Relaxed surfaces of V6O13 (C2/m)

Miller indices refer to the conventional cell with roughly a = 11.9 Å, b = 3.7 Å, c = 10.1 Å, beta = 100.9°. A slab's termination, or an adsorbate's site, needn't be the most stable one. Unless it was free, the lattice is the bulk crystal's, which may come from another functional.

A (001) slab (13 O and 6 V atoms, net moment 4 μB), relaxed in r2SCAN:
19
Lattice="3.6556 0 0 -1.8278 5.9331 0 0 0 22.6708" pbc="T T F"
O 1.828 0 7.268
O 0 2.182 7.305
O 1.828 3.751 7.305
V 1.828 1.747 7.726
V 0 4.185 7.725
O 1.828 1.733 9.356
O 0 4.199 9.356
O 1.828 0 11.335
V 1.828 1.748 11.336
O 0 2.134 11.335
O 1.828 3.799 11.335
V 0 4.185 11.334
O 1.828 1.734 13.315
O 0 4.2 13.315
V 1.828 1.748 14.946
V 0 4.186 14.945
O 1.828 0 15.403
O 0 2.182 15.366
O 1.828 3.751 15.366

A (001) slab with CO added as an adsorbate (1 C, 27 O and 12 V atoms, net moment 8 μB), relaxed in r2SCAN with the first 24 atoms held:
40
Lattice="1.8278 5.9331 0 -7.3113 0 0 0 0 22.6708" pbc="T T F"
O -5.483 0 6.018
O -1.828 0 6.018
O -3.656 2.182 6.055
O 0 2.182 6.055
O -5.483 3.751 6.055
O -1.828 3.751 6.055
V -5.483 1.747 6.476
V -1.828 1.747 6.476
V -3.656 4.185 6.475
V 0 4.185 6.475
O -5.483 1.733 8.106
O -1.828 1.733 8.106
O -3.656 4.199 8.106
O 0 4.199 8.106
O -5.483 0 10.085
O -1.828 0 10.085
V -5.483 1.748 10.086
V -1.828 1.748 10.086
O -3.656 2.134 10.085
O 0 2.134 10.085
O -5.483 3.799 10.085
O -1.828 3.799 10.085
V -3.656 4.185 10.084
V 0 4.185 10.084
O -1.839 1.745 12.044
O -5.476 1.728 12.052
O -3.652 4.206 12.057
O -0.001 4.191 12.086
V -1.844 1.731 13.68
V -5.473 1.77 13.678
V -0.006 4.143 13.726
V -3.646 4.209 13.692
O -1.821 0.069 14.136
O -3.632 2.148 14.111
O -0.027 2.179 14.092
O -5.436 3.719 14.105
O -1.876 3.764 14.114
O -3.667 5.892 14.169
C -0.02 4.271 16.276
O -0.068 4.483 17.379

A (001) slab with CO added as an adsorbate (1 C, 27 O and 12 V atoms, net moment 8 μB), relaxed in r2SCAN with the first 24 atoms held:
40
Lattice="1.8278 5.9331 0 -7.3113 0 0 0 0 22.6708" pbc="T T F"
O -5.483 0 6.018
O -1.828 0 6.018
O -3.656 2.182 6.055
O 0 2.182 6.055
O -5.483 3.751 6.055
O -1.828 3.751 6.055
V -5.483 1.747 6.476
V -1.828 1.747 6.476
V -3.656 4.185 6.475
V 0 4.185 6.475
O -5.483 1.733 8.106
O -1.828 1.733 8.106
O -3.656 4.199 8.106
O 0 4.199 8.106
O -5.483 0 10.085
O -1.828 0 10.085
V -5.483 1.748 10.086
V -1.828 1.748 10.086
O -3.656 2.134 10.085
O 0 2.134 10.085
O -5.483 3.799 10.085
O -1.828 3.799 10.085
V -3.656 4.185 10.084
V 0 4.185 10.084
O -5.48 1.736 12.064
O -1.832 1.729 12.066
O -3.648 4.2 12.063
O -0.005 4.197 12.059
V -1.839 1.723 13.7
V -5.476 1.778 13.694
V -3.643 4.208 13.697
V -0.006 4.157 13.688
O -3.629 2.163 14.118
O -0.026 2.197 14.112
O -5.458 3.739 14.106
O -1.85 3.77 14.117
O -1.82 0.03 14.162
O -3.661 5.895 14.157
O -5.445 1.671 16.825
C -5.342 0.796 17.528

A (001) slab (26 O and 12 V atoms, net moment 8 μB), relaxed in r2SCAN with the first 24 atoms held:
38
Lattice="1.8278 5.9331 0 -7.3113 0 0 0 0 22.6708" pbc="T T F"
O -5.483 0 6.018
O -1.828 0 6.018
O -3.656 2.182 6.055
O 0 2.182 6.055
O -5.483 3.751 6.055
O -1.828 3.751 6.055
V -5.483 1.747 6.476
V -1.828 1.747 6.476
V -3.656 4.185 6.475
V 0 4.185 6.475
O -5.483 1.733 8.106
O -1.828 1.733 8.106
O -3.656 4.199 8.106
O 0 4.199 8.106
O -5.483 0 10.085
O -1.828 0 10.085
V -5.483 1.748 10.086
V -1.828 1.748 10.086
O -3.656 2.134 10.085
O 0 2.134 10.085
O -5.483 3.799 10.085
O -1.828 3.799 10.085
V -3.656 4.185 10.084
V 0 4.185 10.084
O -5.48 1.735 12.061
O -1.834 1.729 12.067
O -3.651 4.201 12.066
O -0.004 4.194 12.06
V -1.84 1.721 13.701
V -5.478 1.771 13.69
V -3.645 4.205 13.7
V -0.008 4.155 13.689
O -3.635 2.162 14.119
O -0.024 2.192 14.113
O -5.461 3.735 14.113
O -1.85 3.766 14.118
O -1.822 0.027 14.159
O -3.662 5.901 14.159
